Relaxed crystal structures

VMo4AlC4 (P3m1), relaxed in r2SCAN:
{"group": "P3m1", "cell": {"a": 3.008, "c": 14.366}, "sites": [["Mo", "1a", 0, 0, 0], ["C", "1b", "1/3", "2/3", 0.091], ["V", "1c", "2/3", "1/3", 0.1768], ["C", "1a", 0, 0, 0.2573], ["Mo", "1b", "1/3", "2/3", 0.3381], ["Al", "1c", "2/3", "1/3", 0.4919], ["Mo", "1b", "1/3", "2/3", 0.6487], ["C", "1a", 0, 0, 0.7263], ["Mo", "1c", "2/3", "1/3", 0.8156], ["C", "1b", "1/3", "2/3", 0.9085]]}

VMo4AlC4 (R3m), no spin, relaxed in r2SCAN:
{"group": "R3m", "cell": {"a": 2.951, "c": 44.28}, "sites": [["Mo", "3a", 0, 0, 0], ["C", "3a", 0, 0, 0.3631], ["V", "3a", 0, 0, 0.7242], ["C", "3a", 0, 0, 0.0843], ["Mo", "3a", 0, 0, 0.4447], ["Al", "3a", 0, 0, 0.8288], ["Mo", "3a", 0, 0, 0.5447], ["C", "3a", 0, 0, 0.2403], ["Mo", "3a", 0, 0, 0.9371], ["C", "3a", 0, 0, 0.302]]}

V5C2N3 (I4/mmm), relaxed in r2SCAN:
{"group": "I4/mmm", "cell": {"a": 2.919, "c": 20.846}, "sites": [["V", "2a", 0, 0, 0], ["V", "4e", 0, 0, 0.196], ["V", "4e", 0, 0, 0.3999], ["C", "4e", 0, 0, 0.0993], ["N", "4e", 0, 0, 0.2998], ["N", "2b", 0, 0, 0.5]]}

V5C2N3 (I4/mmm), no spin, relaxed in r2SCAN:
{"group": "I4/mmm", "cell": {"a": 2.902, "c": 20.752}, "sites": [["V", "2a", 0, 0, 0], ["V", "4e", 0, 0, 0.1945], ["V", "4e", 0, 0, 0.3994], ["C", "4e", 0, 0, 0.099], ["N", "4e", 0, 0, 0.2994], ["N", "2b", 0, 0, 0.5]]}

V2W3C5 (P-6m2), relaxed in r2SCAN:
{"group": "P-6m2", "cell": {"a": 2.95, "c": 13.01}, "sites": [["C", "1c", "1/3", "2/3", 0], ["W", "2g", 0, 0, 0.1081], ["C", "2h", "1/3", "2/3", 0.2092], ["V", "2i", "2/3", "1/3", 0.3035], ["C", "2g", 0, 0, 0.3973], ["W", "1d", "1/3", "2/3", 0.5]]}

Ti2W3C5 (P-6m2), no spin, relaxed in r2SCAN:
{"group": "P-6m2", "cell": {"a": 2.99, "c": 13.12}, "sites": [["C", "1c", "1/3", "2/3", 0], ["W", "2g", 0, 0, 0.107], ["C", "2h", "1/3", "2/3", 0.2058], ["Ti", "2i", "2/3", "1/3", 0.303], ["C", "2g", 0, 0, 0.4001], ["W", "1d", "1/3", "2/3", 0.5]]}

TiW4C5 (R3m), relaxed in r2SCAN:
{"group": "R3m", "cell": {"a": 2.946, "c": 41.346}, "sites": [["Ti", "3a", 0, 0, 0], ["W", "3a", 0, 0, 0.0669], ["W", "3a", 0, 0, 0.1353], ["W", "3a", 0, 0, 0.2037], ["W", "3a", 0, 0, 0.2722], ["C", "3a", 0, 0, 0.3675], ["C", "3a", 0, 0, 0.4348], ["C", "3a", 0, 0, 0.5029], ["C", "3a", 0, 0, 0.5708], ["C", "3a", 0, 0, 0.6368]]}

TiW4C5 (R-3m), relaxed in r2SCAN:
{"group": "R-3m", "cell": {"a": 2.957, "c": 40.565}, "sites": [["Ti", "3a", 0, 0, 0], ["W", "6c", 0, 0, 0.7304], ["W", "6c", 0, 0, 0.7996], ["C", "6c", 0, 0, 0.365], ["C", "6c", 0, 0, 0.4322], ["C", "3b", 0, 0, 0.5]]}

TiW3MoC5 (R3m), relaxed in r2SCAN:
{"group": "R3m", "cell": {"a": 2.959, "c": 40.465}, "sites": [["Ti", "3a", 0, 0, 0], ["W", "3a", 0, 0, 0.7305], ["W", "3a", 0, 0, 0.2694], ["Mo", "3a", 0, 0, 0.7996], ["W", "3a", 0, 0, 0.2], ["C", "3a", 0, 0, 0.365], ["C", "3a", 0, 0, 0.6349], ["C", "3a", 0, 0, 0.4322], ["C", "3a", 0, 0, 0.5677], ["C", "3a", 0, 0, 0.5]]}

TiW4C5 (R3m), relaxed in r2SCAN:
{"group": "R3m", "cell": {"a": 2.953, "c": 40.704}, "sites": [["Ti", "3a", 0, 0, 0], ["W", "3a", 0, 0, 0.7302], ["W", "3a", 0, 0, 0.1312], ["W", "3a", 0, 0, 0.2004], ["W", "3a", 0, 0, 0.2698], ["C", "3a", 0, 0, 0.3649], ["C", "3a", 0, 0, 0.4311], ["C", "3a", 0, 0, 0.4991], ["C", "3a", 0, 0, 0.5679], ["C", "3a", 0, 0, 0.6351]]}
